Relaxed surfaces of ZrSc8N6 (C2/m)

Miller indices refer to the conventional cell with roughly a = 10.7 Å, b = 3.2 Å, c = 13.6 Å, beta = 115.2°. A slab's termination, or an adsorbate's site, needn't be the most stable one. Unless it was free, the lattice is the bulk crystal's, which may come from another functional.

A (10-2) slab (24 N, 32 Sc and 4 Zr atoms), relaxed in r2SCAN:
60
Lattice="3.213 0 0 0 19.9055 0 0 0 27.8566" pbc="T T F"
Sc 0 6.021 7.588
N 1.606 4.643 7.925
Sc 1.606 14.568 8.002
Sc 0 3.038 8.265
N 0 13.049 8.289
Sc 1.606 11.634 8.52
N 1.606 1.563 8.634
Zr 0 0.04 9.113
Sc 1.606 8.306 9.327
N 1.606 18.401 9.409
N 0 6.779 9.634
Sc 0 16.865 9.704
Sc 1.606 5.305 10.034
N 1.606 15.195 10.025
Sc 0 13.742 10.439
Sc 1.606 2.005 10.886
N 0 0.514 11.189
Sc 0 10.376 11.209
N 1.606 8.896 11.499
Sc 1.606 18.797 11.553
Sc 0 7.398 11.787
N 0 17.274 11.915
Zr 1.606 15.709 12.264
N 0 14.119 12.643
Sc 0 4.093 12.72
N 1.606 2.588 13.025
Sc 1.606 12.587 13.071
Sc 0 1.104 13.331
N 0 10.973 13.333
Sc 1.606 9.532 13.688
Sc 0 17.648 14.168
Sc 1.606 6.171 14.526
N 1.606 16.207 14.524
N 0 4.687 14.831
Sc 0 14.593 14.786
Sc 1.606 3.182 15.137
N 1.606 13.061 15.213
Zr 0 11.471 15.592
N 1.606 9.906 15.942
Sc 1.606 19.782 16.069
Sc 0 8.383 16.304
N 0 18.284 16.358
Sc 1.606 16.804 16.647
N 1.606 6.761 16.668
Sc 0 5.27 16.971
Sc 1.606 13.438 17.417
Sc 0 1.97 17.823
N 0 11.985 17.832
N 1.606 0.496 18.223
Sc 1.606 10.316 18.153
N 0 8.779 18.447
Sc 0 18.874 18.53
Zr 1.606 7.234 18.744
N 0 5.711 19.222
Sc 0 15.546 19.337
Sc 1.606 4.237 19.592
N 1.606 14.131 19.568
N 0 2.631 19.931
Sc 0 12.612 19.854
Sc 1.606 1.253 20.268
